Relaxed structures: Pt(111) on SnO2(100) (rutile structure)

The metal film is strained to fit the substrate, and the learned potential PET-MAD placed it. DFT then relaxed the substrate's upper half and the film's two nearest planes, with the rest of the film rigid.

The strained film alone (56 Pt atoms), relaxed in r2SCAN+rVV10:
56
Lattice="-4.746 0 0 0 -19.1846 0 0 0 28.8334" pbc="T T F"
Pt -0.977 -19.005 16.376
Pt -3.35 -17.629 16.38
Pt -0.978 -16.257 16.373
Pt -3.352 -14.89 16.374
Pt -0.981 -13.524 16.369
Pt -3.351 -12.154 16.376
Pt -0.977 -10.78 16.374
Pt -3.351 -9.409 16.375
Pt -0.976 -8.04 16.375
Pt -3.352 -6.67 16.379
Pt -0.981 -5.301 16.371
Pt -3.354 -3.926 16.375
Pt -0.982 -2.56 16.372
Pt -3.352 -1.193 16.379
Pt -2.598 -19.004 18.686
Pt -0.225 -17.633 18.684
Pt -2.598 -16.264 18.688
Pt -0.226 -14.894 18.688
Pt -2.6 -13.523 18.689
Pt -0.228 -12.156 18.684
Pt -2.6 -10.783 18.687
Pt -0.227 -9.413 18.689
Pt -2.601 -8.042 18.69
Pt -0.227 -6.67 18.685
Pt -2.601 -5.3 18.688
Pt -0.229 -3.927 18.686
Pt -2.6 -2.559 18.691
Pt -0.225 -1.189 18.687
Pt -4.229 -19.006 20.97
Pt -1.856 -17.635 20.97
Pt -4.229 -16.265 20.97
Pt -1.856 -14.895 20.97
Pt -4.229 -13.524 20.97
Pt -1.856 -12.154 20.97
Pt -4.229 -10.784 20.97
Pt -1.856 -9.413 20.97
Pt -4.229 -8.043 20.97
Pt -1.856 -6.673 20.97
Pt -4.229 -5.302 20.97
Pt -1.856 -3.932 20.97
Pt -4.229 -2.562 20.97
Pt -1.856 -1.191 20.97
Pt -1.065 -19.006 23.237
Pt -3.438 -17.635 23.237
Pt -1.065 -16.265 23.237
Pt -3.438 -14.895 23.237
Pt -1.065 -13.524 23.237
Pt -3.438 -12.154 23.237
Pt -1.065 -10.784 23.237
Pt -3.438 -9.413 23.237
Pt -1.065 -8.043 23.237
Pt -3.438 -6.673 23.237
Pt -1.065 -5.302 23.237
Pt -3.438 -3.932 23.237
Pt -1.065 -2.562 23.237
Pt -3.438 -1.191 23.237

The substrate's slab alone (48 O and 24 Sn atoms), relaxed in r2SCAN+rVV10:
72
Lattice="-4.746 0 0 0 -19.1846 0 0 0 28.8334" pbc="T T F"
O -4.074 -17.585 5.5
O -4.074 -14.388 5.5
O -4.074 -11.191 5.5
O -4.074 -7.993 5.5
O -4.074 -4.796 5.5
O -4.074 -1.598 5.5
Sn -4.683 -15.987 6.531
Sn -4.683 -12.789 6.531
Sn -4.683 -9.592 6.531
Sn -4.683 -6.394 6.531
Sn -4.683 -3.197 6.531
Sn -4.683 0 6.531
O -1.045 -17.586 7.392
O -1.045 -14.388 7.392
O -1.045 -11.191 7.392
O -1.045 -7.993 7.392
O -1.045 -4.796 7.392
O -1.045 -1.599 7.392
O -3.343 -15.987 8.046
O -3.343 -12.79 8.046
O -3.343 -9.592 8.046
O -3.343 -6.395 8.046
O -3.343 -3.197 8.046
O -3.343 0 8.046
Sn -2.374 -17.586 8.936
Sn -2.374 -14.388 8.936
Sn -2.374 -11.191 8.936
Sn -2.374 -7.994 8.936
Sn -2.374 -4.796 8.936
Sn -2.374 -1.599 8.936
O -1.451 -15.987 9.857
O -1.451 -12.79 9.857
O -1.451 -9.592 9.857
O -1.451 -6.395 9.857
O -1.451 -3.197 9.857
O -1.451 0 9.857
O -3.824 -17.586 10.387
O -3.824 -14.389 10.387
O -3.824 -11.191 10.387
O -3.824 -7.994 10.387
O -3.824 -4.796 10.387
O -3.824 -1.599 10.387
Sn -0.001 -15.987 11.308
Sn -0.001 -12.79 11.308
Sn -0.001 -9.592 11.308
Sn -0.001 -6.395 11.308
Sn -0.001 -3.197 11.308
Sn -0.001 0 11.308
O -0.97 -17.586 12.197
O -0.97 -14.389 12.197
O -0.97 -11.191 12.197
O -0.97 -7.994 12.197
O -0.97 -4.796 12.197
O -0.97 -1.599 12.197
O -3.418 -15.987 12.85
O -3.418 -12.79 12.85
O -3.418 -9.592 12.85
O -3.418 -6.395 12.85
O -3.418 -3.197 12.85
O -3.418 0 12.85
Sn -2.31 -17.586 13.711
Sn -2.31 -14.389 13.711
Sn -2.31 -11.191 13.711
Sn -2.31 -7.994 13.711
Sn -2.31 -4.796 13.711
Sn -2.31 -1.599 13.711
O -1.703 -15.987 14.743
O -1.703 -12.79 14.743
O -1.703 -9.592 14.743
O -1.703 -6.395 14.743
O -1.703 -3.198 14.743
O -1.703 0 14.743

The strained film alone (56 Pt atoms), relaxed in r2SCAN+rVV10:
56
Lattice="-4.746 0 0 0 -19.1846 0 0 0 28.8334" pbc="T T F"
Pt -3.088 -17.875 16.773
Pt -0.715 -16.504 16.773
Pt -3.088 -15.134 16.773
Pt -0.715 -13.764 16.773
Pt -3.088 -12.393 16.773
Pt -0.715 -11.023 16.773
Pt -3.088 -9.653 16.773
Pt -0.715 -8.282 16.773
Pt -3.088 -6.912 16.773
Pt -0.715 -5.542 16.773
Pt -3.088 -4.171 16.773
Pt -0.715 -2.801 16.773
Pt -3.088 -1.431 16.773
Pt -0.715 -0.06 16.773
Pt -4.665 -17.871 19.072
Pt -2.292 -16.501 19.072
Pt -4.665 -15.13 19.072
Pt -2.292 -13.76 19.072
Pt -4.665 -12.39 19.072
Pt -2.292 -11.019 19.072
Pt -4.665 -9.649 19.072
Pt -2.292 -8.279 19.072
Pt -4.665 -6.908 19.072
Pt -2.292 -5.538 19.072
Pt -4.665 -4.168 19.072
Pt -2.292 -2.797 19.072
Pt -4.665 -1.427 19.072
Pt -2.292 -0.057 19.072
Pt -1.499 -17.867 21.349
Pt -3.872 -16.497 21.349
Pt -1.499 -15.126 21.349
Pt -3.872 -13.756 21.349
Pt -1.499 -12.386 21.349
Pt -3.872 -11.015 21.349
Pt -1.499 -9.645 21.349
Pt -3.872 -8.274 21.349
Pt -1.499 -6.904 21.349
Pt -3.872 -5.534 21.349
Pt -1.499 -4.163 21.349
Pt -3.872 -2.793 21.349
Pt -1.499 -1.423 21.349
Pt -3.872 -0.053 21.349
Pt -3.081 -17.867 23.616
Pt -0.708 -16.497 23.616
Pt -3.081 -15.126 23.616
Pt -0.708 -13.756 23.616
Pt -3.081 -12.386 23.616
Pt -0.708 -11.015 23.616
Pt -3.081 -9.645 23.616
Pt -0.708 -8.274 23.616
Pt -3.081 -6.904 23.616
Pt -0.708 -5.534 23.616
Pt -3.081 -4.163 23.616
Pt -0.708 -2.793 23.616
Pt -3.081 -1.423 23.616
Pt -0.708 -0.053 23.616
